Relaxed structures from a DFT study of S at the coincidence interface of Ir(111) with Ta-terminated WC-type TaN(0001)

They can include metastable forms and reference structures, such as a clean host or a free molecule. Learned potentials proposed many of the starting structures, and made any amorphous part.

A periodic cell (Ir95N39STa52), relaxed in r2SCAN with the first 42 atoms held:
187
Lattice="10.8748 0 0 -5.4374 9.4178 0 -5.4374 3.1393 24.319" pbc="T T T"
N 0.795 2.905 20.418
N 3.692 3.577 20.423
N -1.303 5.081 20.423
N 1.629 5.771 20.401
N -6.347 6.482 20.418
N -0.437 7.926 20.418
N 2.497 8.655 20.423
N -4.267 4.31 20.462
N -3.405 7.219 20.454
N -5.475 9.406 20.454
N -2.546 10.105 20.454
N 0.405 10.814 20.462
N -7.564 11.607 20.462
Ta 5.283 3.018 21.908
Ta -2.583 3.983 21.908
Ta 0.355 4.648 21.879
Ta 3.238 5.229 21.879
Ta -4.751 5.972 21.906
Ta -1.693 6.804 21.905
Ta 1.294 7.435 21.879
Ta -6.691 8.131 21.905
Ta -3.809 8.91 21.89
Ta -0.793 9.563 21.906
Ta -8.689 10.312 21.908
Ta -5.882 11.196 21.906
Ta -3.043 11.796 21.905
Ir 1.629 5.771 24.042
Ir 0.355 3.316 24.122
Ir 3.125 3.526 24.098
Ir -1.063 5.597 24.098
Ir -6.483 5.896 24.122
Ir -5.123 8.137 24.125
Ir 0.139 8.101 24.122
Ir -8.05 8.189 24.098
Ir -2.482 8.158 24.125
Ir -3.821 10.435 24.125
Ir -3.694 5.772 24.177
Ir -6.584 10.38 24.177
Ir -1.148 10.579 24.177
Ir -2.432 3.304 24.312
Ir -5.079 3.487 24.312
Ir -9.352 10.521 24.312
Ir 3.02 1.799 2.13
Ir 5.721 1.815 2.094
Ir 0.275 1.895 2.137
Ir 8.417 1.871 2.095
Ir -1.129 4.211 2.102
Ir 1.642 4.193 2.089
Ir 4.339 4.155 2.093
Ir 7.026 4.179 2.091
Ir -2.512 6.535 2.127
Ir 0.249 6.532 2.089
Ir 5.645 6.535 2.13
Ir 2.97 6.569 2.086
Ir -1.06 8.861 2.136
Ir 1.645 8.92 2.099
Ir 4.354 8.957 2.128
Ir -3.815 8.905 2.2
Ir 4.34 1.039 4.336
Ir 7.065 1.042 4.313
Ir -1.104 1.07 4.325
Ir -2.464 3.418 4.308
Ir 0.256 3.434 4.324
Ir 2.963 3.411 4.323
Ir 5.681 3.399 4.31
Ir 4.314 5.748 4.308
Ir -3.835 5.752 4.316
Ir -1.098 5.766 4.326
Ir 1.615 5.762 4.301
Ir -5.19 8.106 4.348
Ir 0.275 8.096 4.327
Ir 2.979 8.107 4.32
Ir 1.609 1.066 4.352
Ir -2.451 8.109 4.352
Ir -1.114 2.613 6.531
Ir 4.305 2.635 6.518
Ir 7.043 2.613 6.503
Ir -2.434 4.972 6.528
Ir 5.701 4.962 6.505
Ir -3.815 7.317 6.532
Ir 4.323 7.297 6.544
Ir -5.198 9.672 6.528
Ir -2.468 9.693 6.538
Ir 0.235 9.681 6.527
Ir 2.946 9.658 6.514
Ir 1.591 2.638 6.554
Ir 0.263 4.977 6.576
Ir 2.966 4.985 6.556
Ir -1.093 7.329 6.567
Ir 1.6 7.319 6.571
Ir 2.916 1.838 8.736
Ir 8.378 1.773 8.698
Ir 5.622 1.856 8.698
Ir 4.343 4.203 8.723
Ir 7.097 4.186 8.692
Ir 5.71 6.506 8.713
Ir -3.842 8.877 8.708
Ir 4.318 8.863 8.672
Ir 0.22 1.782 8.753
Ir -1.081 4.143 8.764
Ir 1.646 4.197 8.799
Ir -2.481 6.546 8.757
Ir 0.238 6.534 8.809
Ir 2.981 6.566 8.811
Ir -1.165 8.926 8.795
Ir 1.558 8.896 8.755
Ir 5.781 3.483 10.837
Ir -2.378 3.236 10.928
Ir 1.43 10.497 10.893
Ir -2.561 8.084 11.019
Ir -6.694 10.268 10.98
Ir -3.931 10.405 11.033
Ir -1.23 10.647 11.02
Ir 0.444 3.342 11.076
Ir -3.653 5.626 11.052
Ir -1.031 5.566 11.106
Ir 3.232 3.761 11.17
Ir 1.609 5.801 11.172
Ir 4.504 6.287 11.197
Ir 0.007 8.07 11.159
Ir 2.612 8.193 11.17
S -5.231 8.443 11.328
Ta 2.43 2.392 13.242
Ta -0.446 1.819 13.255
Ta 5.282 3.044 13.272
Ta -2.539 3.986 13.3
Ta 0.359 4.662 13.326
Ta 3.279 5.284 13.327
Ta -4.692 5.979 13.328
Ta -1.676 6.836 13.295
Ta 1.289 7.456 13.347
Ta -6.667 8.154 13.315
Ta -3.769 8.918 13.326
Ta -0.785 9.607 13.297
Ta 2.197 10.317 13.278
N -2.108 2.202 14.735
N -4.243 4.331 14.745
N -5.45 9.42 14.735
N -2.532 10.115 14.735
N 0.41 10.832 14.739
N 0.806 2.91 14.756
N 3.71 3.597 14.758
N -1.288 5.093 14.781
N 1.645 5.781 14.804
N 4.552 6.493 14.797
N -3.379 7.228 14.767
N -0.427 7.948 14.79
N 2.51 8.672 14.775
Ta 2.478 2.393 16.149
Ta 5.404 3.113 16.155
Ta -2.551 3.856 16.165
Ta 0.384 4.578 16.176
Ta 3.31 5.293 16.18
Ta -4.643 6.019 16.179
Ta -1.71 6.749 16.173
Ta 1.23 7.473 16.186
Ta -6.718 8.203 16.172
Ta -3.796 8.92 16.166
Ta -0.859 9.639 16.166
Ta 2.07 10.378 16.158
Ta -5.884 11.106 16.151
N 0.802 2.877 17.591
N 3.73 3.588 17.593
N -4.228 4.322 17.603
N -1.304 5.057 17.602
N 1.637 5.777 17.603
N -6.311 6.505 17.605
N -3.388 7.227 17.606
N -0.455 7.953 17.603
N 2.486 8.688 17.601
N -5.47 9.409 17.598
N -2.541 10.121 17.597
N 0.392 10.846 17.598
N -7.564 11.582 17.596
Ta 5.395 3.106 19.036
Ta -2.559 3.85 19.038
Ta 0.374 4.573 19.021
Ta 3.302 5.284 19.023
Ta -4.653 6.011 19.038
Ta -1.72 6.743 19.034
Ta 1.223 7.466 19.024
Ta -6.726 8.196 19.033
Ta -3.804 8.915 19.036
Ta -0.866 9.631 19.034
Ta -8.812 10.368 19.037
Ta -5.893 11.1 19.03
Ta -2.966 11.804 19.026

A periodic cell (Ir95N39STa52), relaxed in r2SCAN with the first 42 atoms held:
187
Lattice="10.8748 0 0 -5.4374 9.4178 0 -5.4374 3.1393 24.319" pbc="T T T"
N 0.795 2.905 20.418
N 3.692 3.577 20.423
N -1.303 5.081 20.423
N 1.629 5.771 20.401
N -6.347 6.482 20.418
N -0.437 7.926 20.418
N 2.497 8.655 20.423
N -4.267 4.31 20.462
N -3.405 7.219 20.454
N -5.475 9.406 20.454
N -2.546 10.105 20.454
N 0.405 10.814 20.462
N -7.564 11.607 20.462
Ta 5.283 3.018 21.908
Ta -2.583 3.983 21.908
Ta 0.355 4.648 21.879
Ta 3.238 5.229 21.879
Ta -4.751 5.972 21.906
Ta -1.693 6.804 21.905
Ta 1.294 7.435 21.879
Ta -6.691 8.131 21.905
Ta -3.809 8.91 21.89
Ta -0.793 9.563 21.906
Ta -8.689 10.312 21.908
Ta -5.882 11.196 21.906
Ta -3.043 11.796 21.905
Ir 1.629 5.771 24.042
Ir 0.355 3.316 24.122
Ir 3.125 3.526 24.098
Ir -1.063 5.597 24.098
Ir -6.483 5.896 24.122
Ir -5.123 8.137 24.125
Ir 0.139 8.101 24.122
Ir -8.05 8.189 24.098
Ir -2.482 8.158 24.125
Ir -3.821 10.435 24.125
Ir -3.694 5.772 24.177
Ir -6.584 10.38 24.177
Ir -1.148 10.579 24.177
Ir -2.432 3.304 24.312
Ir -5.079 3.487 24.312
Ir -9.352 10.521 24.312
Ir 3.027 1.799 2.131
Ir 5.734 1.82 2.091
Ir 0.284 1.894 2.136
Ir 8.432 1.873 2.094
Ir -1.12 4.212 2.098
Ir 1.65 4.195 2.086
Ir 4.346 4.163 2.097
Ir 7.039 4.185 2.09
Ir -2.502 6.546 2.137
Ir 0.258 6.533 2.087
Ir 5.653 6.539 2.134
Ir 2.979 6.572 2.087
Ir -1.051 8.867 2.134
Ir 1.656 8.922 2.1
Ir 4.364 8.958 2.131
Ir -3.811 8.908 2.201
Ir 4.363 1.04 4.326
Ir 7.076 1.046 4.313
Ir -1.087 1.071 4.33
Ir -2.452 3.415 4.314
Ir 0.267 3.433 4.31
Ir 2.983 3.41 4.309
Ir 5.705 3.402 4.297
Ir -3.83 5.75 4.324
Ir -1.084 5.758 4.324
Ir 1.628 5.76 4.306
Ir 4.325 5.752 4.32
Ir -2.441 8.094 4.336
Ir 0.287 8.1 4.319
Ir 2.988 8.112 4.322
Ir 1.627 1.065 4.36
Ir -5.183 8.112 4.358
Ir -1.091 2.61 6.528
Ir 4.335 2.63 6.513
Ir 7.055 2.617 6.502
Ir -2.428 4.978 6.53
Ir 2.975 4.998 6.545
Ir 5.722 4.986 6.517
Ir -3.798 7.325 6.545
Ir -2.452 9.641 6.529
Ir 0.248 9.674 6.54
Ir 2.977 9.655 6.525
Ir 1.603 2.617 6.561
Ir 0.263 4.979 6.551
Ir -1.08 7.327 6.55
Ir 1.619 7.314 6.566
Ir 4.338 7.307 6.555
Ir -5.164 9.668 6.57
S 3.017 2.349 8.452
Ir 5.723 1.846 8.701
Ir 8.398 1.781 8.704
Ir 7.108 4.204 8.701
Ir -2.431 6.561 8.748
Ir 0.174 1.766 8.784
Ir -1.062 4.151 8.758
Ir 1.626 4.2 8.813
Ir 4.382 4.274 8.759
Ir 0.25 6.534 8.8
Ir 2.976 6.57 8.797
Ir 5.759 6.561 8.773
Ir -3.815 8.902 8.769
Ir -1.119 8.91 8.767
Ir 1.572 8.885 8.758
Ir 4.343 8.858 8.751
Ir -2.433 3.294 10.888
Ir 5.752 3.45 10.867
Ir 1.497 10.458 10.897
Ir -3.7 5.717 11.011
Ir -2.466 8.178 11.029
Ir -6.636 10.364 11.024
Ir -1.219 10.6 10.99
Ir 0.354 3.313 11.068
Ir -1.047 5.59 11.104
Ir 4.375 5.86 11.056
Ir -5.133 8.081 11.069
Ir 0.154 8.062 11.076
Ir 2.825 8.127 11.087
Ir -3.888 10.409 11.116
Ir 3.112 3.57 11.203
Ir 1.613 5.757 11.187
Ta -0.768 9.591 13.248
Ta -0.451 1.772 13.292
Ta 2.404 2.361 13.311
Ta 5.292 3.04 13.292
Ta -2.578 3.987 13.287
Ta 0.348 4.647 13.329
Ta 3.246 5.239 13.336
Ta -4.739 5.986 13.292
Ta -1.692 6.813 13.285
Ta 1.3 7.448 13.329
Ta 4.18 8.145 13.296
Ta -3.816 8.91 13.292
Ta 2.174 10.337 13.296
N -2.119 2.196 14.743
N -4.261 4.326 14.741
N -3.401 7.225 14.739
N -5.474 9.411 14.739
N -2.542 10.105 14.738
N 0.406 10.821 14.739
N 0.796 2.905 14.783
N 3.698 3.583 14.78
N -1.3 5.088 14.774
N 1.629 5.777 14.8
N 4.532 6.491 14.783
N -0.437 7.942 14.77
N 2.498 8.667 14.778
Ta 2.47 2.386 16.17
Ta 5.394 3.109 16.163
Ta -2.562 3.853 16.162
Ta 0.372 4.575 16.179
Ta 3.3 5.287 16.182
Ta -4.655 6.014 16.165
Ta -1.722 6.745 16.163
Ta 1.218 7.469 16.178
Ta -6.73 8.197 16.168
Ta -3.805 8.914 16.158
Ta -0.869 9.632 16.155
Ta 2.059 10.371 16.163
Ta -5.896 11.101 16.166
N 0.794 2.875 17.601
N 3.725 3.586 17.601
N -4.234 4.321 17.6
N -1.312 5.056 17.599
N 1.629 5.775 17.601
N -6.317 6.501 17.601
N -3.396 7.223 17.597
N -0.463 7.949 17.596
N 2.477 8.683 17.6
N -5.477 9.404 17.598
N -2.547 10.113 17.597
N 0.383 10.84 17.599
N -7.572 11.581 17.6
Ta 5.392 3.104 19.038
Ta -2.563 3.849 19.038
Ta 0.37 4.572 19.023
Ta 3.299 5.283 19.023
Ta -4.657 6.01 19.034
Ta -1.725 6.741 19.03
Ta 1.219 7.465 19.022
Ta -6.73 8.194 19.032
Ta -3.808 8.912 19.033
Ta -0.87 9.628 19.031
Ta -8.816 10.366 19.038
Ta -5.897 11.098 19.034
Ta -2.969 11.802 19.031

A periodic cell (Ir95N39STa52), relaxed in r2SCAN with the first 42 atoms held:
187
Lattice="10.8748 0 0 -5.4374 9.4178 0 -5.4374 3.1393 24.319" pbc="T T T"
N 0.795 2.905 20.418
N 3.692 3.577 20.423
N -1.303 5.081 20.423
N 1.629 5.771 20.401
N -6.347 6.482 20.418
N -0.437 7.926 20.418
N 2.497 8.655 20.423
N -4.267 4.31 20.462
N -3.405 7.219 20.454
N -5.475 9.406 20.454
N -2.546 10.105 20.454
N 0.405 10.814 20.462
N -7.564 11.607 20.462
Ta 5.283 3.018 21.908
Ta -2.583 3.983 21.908
Ta 0.355 4.648 21.879
Ta 3.238 5.229 21.879
Ta -4.751 5.972 21.906
Ta -1.693 6.804 21.905
Ta 1.294 7.435 21.879
Ta -6.691 8.131 21.905
Ta -3.809 8.91 21.89
Ta -0.793 9.563 21.906
Ta -8.689 10.312 21.908
Ta -5.882 11.196 21.906
Ta -3.043 11.796 21.905
Ir 1.629 5.771 24.042
Ir 0.355 3.316 24.122
Ir 3.125 3.526 24.098
Ir -1.063 5.597 24.098
Ir -6.483 5.896 24.122
Ir -5.123 8.137 24.125
Ir 0.139 8.101 24.122
Ir -8.05 8.189 24.098
Ir -2.482 8.158 24.125
Ir -3.821 10.435 24.125
Ir -3.694 5.772 24.177
Ir -6.584 10.38 24.177
Ir -1.148 10.579 24.177
Ir -2.432 3.304 24.312
Ir -5.079 3.487 24.312
Ir -9.352 10.521 24.312
Ir 3.033 1.806 2.128
Ir 5.739 1.828 2.096
Ir 0.291 1.899 2.134
Ir 8.435 1.879 2.094
Ir -1.118 4.217 2.108
Ir 1.656 4.202 2.082
Ir 4.354 4.169 2.1
Ir 7.039 4.192 2.098
Ir -2.501 6.545 2.131
Ir 0.262 6.537 2.084
Ir 5.658 6.544 2.137
Ir 2.983 6.576 2.087
Ir -1.048 8.872 2.135
Ir 1.664 8.93 2.097
Ir 4.369 8.964 2.13
Ir -3.804 8.911 2.202
Ir 4.371 1.048 4.318
Ir -1.077 1.085 4.326
Ir 7.086 1.056 4.313
Ir -2.436 3.437 4.3
Ir 0.288 3.443 4.318
Ir 2.989 3.422 4.314
Ir 5.702 3.409 4.317
Ir -3.824 5.766 4.33
Ir -1.075 5.778 4.324
Ir 1.641 5.771 4.307
Ir 4.335 5.762 4.323
Ir 0.297 8.103 4.307
Ir 2.998 8.123 4.323
Ir 1.639 1.08 4.356
Ir -5.175 8.123 4.355
Ir -2.431 8.12 4.357
Ir -1.079 2.635 6.524
Ir 1.617 2.655 6.546
Ir 4.354 2.664 6.542
Ir 7.12 2.659 6.498
Ir -2.412 4.997 6.526
Ir 5.732 4.987 6.55
Ir -3.785 7.341 6.55
Ir -1.061 7.338 6.539
Ir -5.162 9.693 6.549
Ir -2.454 9.698 6.531
Ir 0.295 9.695 6.528
Ir 2.998 9.685 6.534
Ir 0.294 4.996 6.565
Ir 2.998 4.991 6.565
Ir 1.636 7.339 6.551
Ir 4.355 7.322 6.552
S 5.268 1.631 8.421
Ir 8.459 1.814 8.687
Ir -3.739 4.241 8.711
Ir -1.05 4.175 8.747
Ir -2.41 6.577 8.749
Ir 0.259 1.814 8.769
Ir 2.93 1.871 8.762
Ir 1.653 4.203 8.801
Ir 4.373 4.296 8.794
Ir 0.268 6.56 8.798
Ir 3 6.565 8.795
Ir 5.77 6.564 8.777
Ir -3.808 8.909 8.754
Ir -1.11 8.926 8.783
Ir 1.66 8.851 8.754
Ir 4.362 8.885 8.752
Ir 1.47 10.571 10.778
Ir -2.436 3.33 10.856
Ir 5.786 3.527 10.929
Ir -3.68 5.766 11.021
Ir -6.607 10.411 11
Ir 0.346 3.369 11.063
Ir 3.101 3.545 11.095
Ir -1.035 5.65 11.084
Ir 4.359 5.901 11.081
Ir -5.125 8.118 11.063
Ir 0.201 8.149 11.059
Ir -2.439 8.173 11.063
Ir 2.846 8.176 11.101
Ir -3.847 10.47 11.061
Ir -1.121 10.616 11.121
Ir 1.629 5.787 11.19
Ta 2.17 10.304 13.208
Ta -0.459 1.768 13.288
Ta 2.384 2.375 13.297
Ta 5.268 3.024 13.301
Ta -2.596 3.967 13.278
Ta 0.337 4.649 13.326
Ta 3.232 5.227 13.333
Ta -4.755 5.976 13.291
Ta -1.723 6.792 13.297
Ta 1.286 7.445 13.328
Ta 4.182 8.139 13.298
Ta -3.821 8.908 13.291
Ta -0.836 9.56 13.322
N -2.14 2.17 14.718
N -4.277 4.312 14.735
N -3.418 7.216 14.741
N -5.485 9.407 14.74
N -2.561 10.106 14.745
N 0.374 10.809 14.735
N 0.783 2.901 14.78
N 3.683 3.579 14.784
N -1.317 5.075 14.775
N 1.619 5.771 14.8
N 4.519 6.484 14.783
N -0.45 7.922 14.787
N 2.485 8.665 14.764
Ta 2.048 10.363 16.142
Ta 2.457 2.383 16.169
Ta 5.382 3.101 16.164
Ta -2.574 3.841 16.154
Ta 0.36 4.568 16.178
Ta 3.29 5.282 16.182
Ta -4.667 6.007 16.165
Ta -1.734 6.735 16.168
Ta 1.21 7.462 16.178
Ta -6.741 8.192 16.165
Ta -3.819 8.909 16.16
Ta -0.88 9.624 16.173
Ta -5.909 11.094 16.16
N 0.785 2.872 17.599
N 3.717 3.582 17.601
N -4.24 4.315 17.598
N -1.321 5.048 17.598
N 1.622 5.771 17.601
N -6.324 6.496 17.6
N -3.405 7.218 17.598
N -0.469 7.941 17.602
N 2.469 8.681 17.595
N -5.485 9.401 17.597
N -2.557 10.11 17.6
N 0.379 10.836 17.597
N -7.581 11.574 17.592
Ta 5.389 3.102 19.038
Ta -2.567 3.846 19.035
Ta 0.365 4.569 19.022
Ta 3.295 5.281 19.023
Ta -4.661 6.007 19.034
Ta -1.729 6.738 19.031
Ta 1.215 7.462 19.022
Ta -6.734 8.192 19.03
Ta -3.812 8.91 19.034
Ta -0.874 9.626 19.035
Ta -8.819 10.364 19.033
Ta -5.902 11.096 19.032
Ta -2.974 11.8 19.032

A periodic cell (Ir96N39STa52), relaxed in r2SCAN with the first 42 atoms held:
188
Lattice="10.8748 0 0 -5.4374 9.4178 0 -5.4374 3.1393 24.319" pbc="T T T"
N 0.795 2.905 20.418
N 3.692 3.577 20.423
N -1.303 5.081 20.423
N 1.629 5.771 20.401
N -6.347 6.482 20.418
N -0.437 7.926 20.418
N 2.497 8.655 20.423
N -4.267 4.31 20.462
N -3.405 7.219 20.454
N -5.475 9.406 20.454
N -2.546 10.105 20.454
N 0.405 10.814 20.462
N -7.564 11.607 20.462
Ta 5.283 3.018 21.908
Ta -2.583 3.983 21.908
Ta 0.355 4.648 21.879
Ta 3.238 5.229 21.879
Ta -4.751 5.972 21.906
Ta -1.693 6.804 21.905
Ta 1.294 7.435 21.879
Ta -6.691 8.131 21.905
Ta -3.809 8.91 21.89
Ta -0.793 9.563 21.906
Ta -8.689 10.312 21.908
Ta -5.882 11.196 21.906
Ta -3.043 11.796 21.905
Ir 1.629 5.771 24.042
Ir 0.355 3.316 24.122
Ir 3.125 3.526 24.098
Ir -1.063 5.597 24.098
Ir -6.483 5.896 24.122
Ir -5.123 8.137 24.125
Ir 0.139 8.101 24.122
Ir -8.05 8.189 24.098
Ir -2.482 8.158 24.125
Ir -3.821 10.435 24.125
Ir -3.694 5.772 24.177
Ir -6.584 10.38 24.177
Ir -1.148 10.579 24.177
Ir -2.432 3.304 24.312
Ir -5.079 3.487 24.312
Ir -9.352 10.521 24.312
Ir 3.027 1.806 2.121
Ir 5.733 1.825 2.087
Ir 0.285 1.9 2.127
Ir 8.431 1.88 2.087
Ir -1.119 4.218 2.09
Ir 1.652 4.2 2.074
Ir 4.347 4.167 2.09
Ir 7.036 4.19 2.088
Ir -2.504 6.543 2.121
Ir 0.257 6.538 2.074
Ir 5.654 6.543 2.128
Ir 2.978 6.576 2.073
Ir -1.052 8.871 2.128
Ir 1.658 8.927 2.089
Ir 4.364 8.965 2.122
Ir -3.808 8.911 2.194
Ir 4.362 1.046 4.315
Ir -1.083 1.083 4.315
Ir 1.631 1.074 4.345
Ir 7.08 1.056 4.295
Ir -2.45 3.432 4.295
Ir 0.275 3.442 4.302
Ir 2.98 3.419 4.309
Ir 5.694 3.408 4.295
Ir -3.83 5.766 4.315
Ir -1.084 5.778 4.307
Ir 1.629 5.771 4.266
Ir 4.323 5.763 4.302
Ir -5.179 8.122 4.344
Ir -2.441 8.118 4.345
Ir 0.289 8.109 4.302
Ir 2.991 8.117 4.308
Ir -1.087 2.635 6.506
Ir 1.616 2.65 6.533
Ir 4.324 2.647 6.502
Ir 7.066 2.632 6.478
Ir -2.424 5 6.503
Ir 0.285 4.998 6.529
Ir 2.971 4.994 6.529
Ir 5.703 4.989 6.505
Ir -3.8 7.338 6.533
Ir -1.069 7.343 6.533
Ir 1.63 7.323 6.529
Ir 4.339 7.322 6.532
Ir -5.175 9.691 6.533
Ir -2.45 9.704 6.533
Ir 0.269 9.691 6.505
Ir 2.988 9.668 6.502
Ir 8.432 1.81 8.648
Ir 5.671 1.86 8.647
Ir 7.094 4.226 8.647
Ir 0.261 1.815 8.748
Ir 2.959 1.861 8.733
Ir -1.043 4.182 8.702
Ir 4.341 4.253 8.703
Ir -2.425 6.574 8.733
Ir 5.739 6.566 8.748
Ir -3.809 8.911 8.727
Ir -1.115 8.935 8.749
Ir 1.587 8.88 8.702
Ir 4.351 8.88 8.733
Ir 1.631 4.2 8.774
Ir 0.268 6.555 8.773
Ir 2.988 6.558 8.774
Ir -2.374 3.417 10.758
Ir 5.668 3.483 10.758
Ir 1.591 10.414 10.758
Ir -3.719 5.742 11.007
Ir -5.134 8.108 11.022
Ir -2.45 8.164 11.023
Ir -6.599 10.418 11.004
Ir -3.842 10.462 11.024
Ir -1.108 10.573 11.002
Ir 0.337 3.352 11.086
Ir 3.077 3.523 11.133
Ir -1.044 5.642 11.132
Ir 4.372 5.864 11.088
Ir 0.178 8.101 11.088
Ir 2.852 8.151 11.133
Ir 1.628 5.771 11.171
S 7.067 2.632 12.428
Ta -0.453 1.723 13.316
Ta 2.302 2.335 13.306
Ta 4.964 3.076 13.258
Ta -2.374 4.232 13.258
Ta 0.387 4.653 13.347
Ta 3.217 5.255 13.348
Ta -4.7 5.992 13.318
Ta -1.683 6.907 13.306
Ta 1.28 7.406 13.348
Ta -6.607 8.07 13.306
Ta -3.809 8.911 13.282
Ta -0.837 9.6 13.317
Ta 2.299 10.007 13.258
N -2.072 2.105 14.769
N 0.78 2.898 14.81
N 3.64 3.606 14.833
N -4.222 4.399 14.769
N -1.252 5.11 14.833
N 1.628 5.771 14.841
N 4.54 6.472 14.811
N -3.392 7.237 14.759
N -0.435 7.942 14.81
N 2.497 8.596 14.833
N -5.466 9.384 14.76
N -2.569 10.108 14.759
N 0.305 10.809 14.769
Ta 5.394 3.111 16.145
Ta -2.558 3.839 16.145
Ta 2.049 10.362 16.145
Ta 2.451 2.386 16.187
Ta 0.371 4.571 16.203
Ta 3.296 5.282 16.203
Ta -4.645 6.011 16.179
Ta -1.714 6.751 16.187
Ta 1.218 7.459 16.203
Ta -6.726 8.175 16.188
Ta -3.809 8.91 16.168
Ta -0.881 9.636 16.179
Ta -5.901 11.083 16.179
N 0.788 2.872 17.617
N 3.723 3.582 17.611
N -4.229 4.314 17.596
N -1.314 5.051 17.611
N 1.628 5.771 17.619
N -6.316 6.492 17.616
N -3.395 7.22 17.611
N -0.462 7.948 17.616
N 2.476 8.679 17.611
N -5.479 9.397 17.612
N -2.553 10.113 17.612
N 0.381 10.844 17.596
N -7.579 11.572 17.595
Ta 5.392 3.103 19.034
Ta -2.564 3.846 19.034
Ta 0.368 4.569 19.032
Ta 3.3 5.28 19.032
Ta -4.656 6.007 19.039
Ta -1.726 6.739 19.038
Ta 1.218 7.464 19.032
Ta -6.731 8.191 19.038
Ta -3.809 8.91 19.04
Ta -0.871 9.629 19.039
Ta -8.818 10.364 19.034
Ta -5.9 11.095 19.039
Ta -2.97 11.8 19.038
